Relaxed structures: Im-3m Cs(100) on P4/mmm TiAlN2(001) [rock salt (100)]

2 cells of Cs(100) on 9 of TiAlN2(001), with [011] along [100]; the film is strained by +0.7% and +0.7% in the plane and −0.6% along its normal. The learned potential PET-MAD placed the film on the substrate, for up to three pairs of terminations. DFT then relaxed up to 6 Å on each side of the interface, with the rest of the substrate held and the rest of the film rigid, and the same atoms of each slab alone.

The interface (Al27Cs8N54Ti27), relaxed in r2SCAN+rVV10:
116
Lattice="8.7701 0 0 0 8.7701 0 0 0 35.84" pbc="T T F"
N 2.918 -0.001 6.705
N 5.842 -0.001 6.705
N 8.765 -0.001 6.705
N 2.918 2.923 6.705
N 5.842 2.923 6.705
N 8.765 2.923 6.705
N 2.918 5.846 6.705
N 5.842 5.846 6.705
N 8.765 5.846 6.705
Ti 1.457 1.46 6.754
Ti 4.38 1.46 6.754
Ti 7.303 1.46 6.754
Ti 1.457 4.384 6.754
Ti 4.38 4.384 6.754
Ti 7.303 4.384 6.754
Ti 1.457 7.307 6.754
Ti 4.38 7.307 6.754
Ti 7.303 7.307 6.754
Al 0 0 8.761
Al 2.924 0 8.761
Al 5.847 0 8.761
N 1.46 1.462 8.762
N 4.384 1.462 8.762
N 7.307 1.462 8.762
Al 0 2.924 8.761
Al 2.924 2.924 8.761
Al 5.847 2.924 8.761
N 1.46 4.385 8.762
N 4.384 4.385 8.762
N 7.307 4.385 8.762
Al 0 5.847 8.761
Al 2.924 5.847 8.761
Al 5.847 5.847 8.761
N 1.46 7.309 8.762
N 4.384 7.309 8.762
N 7.307 7.309 8.762
N 0 0 10.841
N 2.923 0 10.841
N 5.847 0 10.841
Ti 1.462 1.462 10.841
Ti 4.385 1.462 10.841
Ti 7.308 1.462 10.841
N 0 2.923 10.841
N 2.923 2.923 10.841
N 5.847 2.923 10.841
Ti 1.462 4.385 10.841
Ti 4.385 4.385 10.841
Ti 7.308 4.385 10.841
N 0 5.847 10.841
N 2.923 5.847 10.841
N 5.847 5.847 10.841
Ti 1.462 7.308 10.841
Ti 4.385 7.308 10.841
Ti 7.308 7.308 10.841
Al 2.921 0 12.938
Al 5.849 0 12.938
N 1.464 1.465 12.928
N 4.385 1.458 12.931
N 7.306 1.465 12.928
Al 0 2.921 12.936
N 1.458 4.385 12.931
N 4.385 4.386 12.929
N 7.312 4.385 12.931
Al 0 5.849 12.941
N 1.465 7.306 12.928
N 4.385 7.311 12.931
N 7.305 7.306 12.928
Al 0 -0.001 12.969
Al 2.926 2.926 12.955
Al 5.844 2.926 12.955
Al 2.925 5.845 12.954
Al 5.845 5.845 12.953
N 2.899 0.001 15.044
N 5.872 0.002 15.044
Ti 4.385 1.413 15.045
Ti 1.482 1.487 15.036
Ti 7.288 1.487 15.036
N 0 2.9 15.045
N 2.936 2.934 15.037
N 5.834 2.934 15.037
Ti 1.415 4.382 15.046
Ti 4.385 4.391 15.039
Ti 7.355 4.383 15.046
N 2.933 5.835 15.039
N 5.837 5.835 15.039
N 0 5.873 15.044
Ti 1.49 7.286 15.036
Ti 7.28 7.285 15.036
Ti 4.385 7.352 15.046
N 0 8.768 15.012
Al 0 0.001 16.99
Al 2.923 0 17.107
Al 5.847 0 17.106
Al 0 2.923 17.11
Al 2.917 2.918 17.064
Al 5.853 2.918 17.065
Al 0 5.847 17.102
Al 2.918 5.852 17.071
Al 5.852 5.852 17.071
N 1.457 1.457 17.216
N 4.385 1.463 17.21
N 7.313 1.457 17.216
N 1.463 4.384 17.209
N 4.385 4.386 17.237
N 7.308 4.385 17.209
N 1.457 7.313 17.219
N 4.385 7.309 17.209
N 7.313 7.313 17.219
Cs 8.768 8.671 20.37
Cs 4.374 4.282 20.46
Cs 8.759 4.287 23.323
Cs 4.379 8.67 23.322
Cs 4.376 4.286 26.027
Cs 8.761 8.671 26.027
Cs 8.761 4.29 29.086
Cs 4.376 8.675 29.086

The strained slab of Im-3m Cs(100) alone (Cs8), relaxed in r2SCAN+rVV10:
8
Lattice="8.7701 0 0 0 8.7701 0 0 0 22.4" pbc="T T F"
Cs 4.429 4.306 6.534
Cs 0.046 8.696 6.522
Cs 0.011 4.287 9.671
Cs 4.373 8.691 9.676
Cs 4.364 4.277 12.82
Cs 8.749 8.662 12.82
Cs 8.749 4.281 15.878
Cs 4.364 8.666 15.878

The interface (Al27Cs8N54Ti27), relaxed in r2SCAN+rVV10:
116
Lattice="8.7701 0 0 0 8.7701 0 0 0 35.84" pbc="T T F"
N 1.457 1.462 6.796
N 4.38 1.462 6.796
N 7.304 1.462 6.796
N 1.457 4.386 6.796
N 4.38 4.386 6.796
N 7.304 4.386 6.796
N 1.457 7.309 6.796
N 4.38 7.309 6.796
N 7.304 7.309 6.796
Al 0 0.003 6.883
Al 2.923 0.003 6.883
Al 5.846 0.003 6.883
Al 0 2.926 6.883
Al 2.923 2.926 6.883
Al 5.846 2.926 6.883
Al 0 5.849 6.883
Al 2.923 5.849 6.883
Al 5.846 5.849 6.883
N -0.001 0 8.96
N 2.923 0 8.96
N 5.846 0 8.96
Ti 1.461 1.462 8.954
Ti 4.385 1.462 8.954
Ti 7.308 1.462 8.954
N -0.001 2.923 8.96
N 2.923 2.923 8.96
N 5.846 2.923 8.96
Ti 1.461 4.385 8.954
Ti 4.385 4.385 8.954
Ti 7.308 4.385 8.954
N -0.001 5.846 8.96
N 2.923 5.846 8.96
N 5.846 5.846 8.96
Ti 1.461 7.308 8.954
Ti 4.385 7.308 8.954
Ti 7.308 7.308 8.954
Al 0 0 11.039
Al 2.923 0 11.039
Al 5.847 0 11.039
N 1.462 1.462 11.039
N 4.385 1.462 11.039
N 7.308 1.462 11.039
Al 0 2.923 11.039
Al 2.923 2.923 11.039
Al 5.847 2.923 11.039
N 1.462 4.385 11.039
N 4.385 4.385 11.039
N 7.308 4.385 11.039
Al 0 5.847 11.039
Al 2.923 5.847 11.039
Al 5.847 5.847 11.039
N 1.462 7.308 11.039
N 4.385 7.308 11.039
N 7.308 7.308 11.039
N 2.923 0 13.126
N 5.848 0 13.127
Ti 1.459 1.459 13.134
Ti 4.384 1.46 13.134
Ti 7.311 1.462 13.133
N 0 2.923 13.126
N 2.923 2.923 13.126
N 5.847 2.922 13.127
Ti 1.46 4.385 13.134
Ti 4.386 4.386 13.135
Ti 7.308 4.385 13.134
N 0 5.848 13.127
N 2.922 5.847 13.127
N 5.847 5.848 13.129
Ti 1.461 7.311 13.133
Ti 4.385 7.308 13.134
Ti 7.309 7.309 13.132
N 8.769 8.769 13.129
N 1.464 1.464 15.229
N 4.385 1.457 15.218
N 7.306 1.463 15.231
Al 2.922 2.922 15.223
Al 5.851 2.924 15.226
Al 8.766 2.917 15.233
N 1.456 4.385 15.218
N 4.383 4.383 15.22
N 7.315 4.385 15.224
Al 5.849 5.85 15.228
Al 2.924 5.851 15.225
Al 8.765 5.856 15.235
N 1.463 7.306 15.231
N 4.384 7.315 15.224
N 7.307 7.307 15.233
Al 2.917 8.766 15.233
Al 5.856 8.766 15.234
Al 8.767 8.768 15.237
N 0.001 0.002 17.253
N 2.926 0.001 17.306
N 5.842 0.001 17.313
Ti 1.457 1.457 17.306
Ti 4.386 1.466 17.252
Ti 7.313 1.46 17.315
N 0.001 2.927 17.307
N 2.923 2.924 17.271
N 5.843 2.924 17.271
Ti 1.465 4.386 17.252
Ti 4.386 4.387 17.289
Ti 7.295 4.386 17.282
N 0.001 5.843 17.313
N 2.924 5.844 17.272
N 5.842 5.843 17.26
Ti 1.46 7.314 17.314
Ti 4.386 7.296 17.281
Ti 7.31 7.31 17.33
Cs 4.584 0.38 20.612
Cs 0.399 4.566 20.61
Cs 0.195 0.166 22.979
Cs 4.8 4.77 23.05
Cs 4.695 0.268 26.023
Cs 0.31 4.653 26.023
Cs 0.31 0.272 29.081
Cs 4.695 4.657 29.081
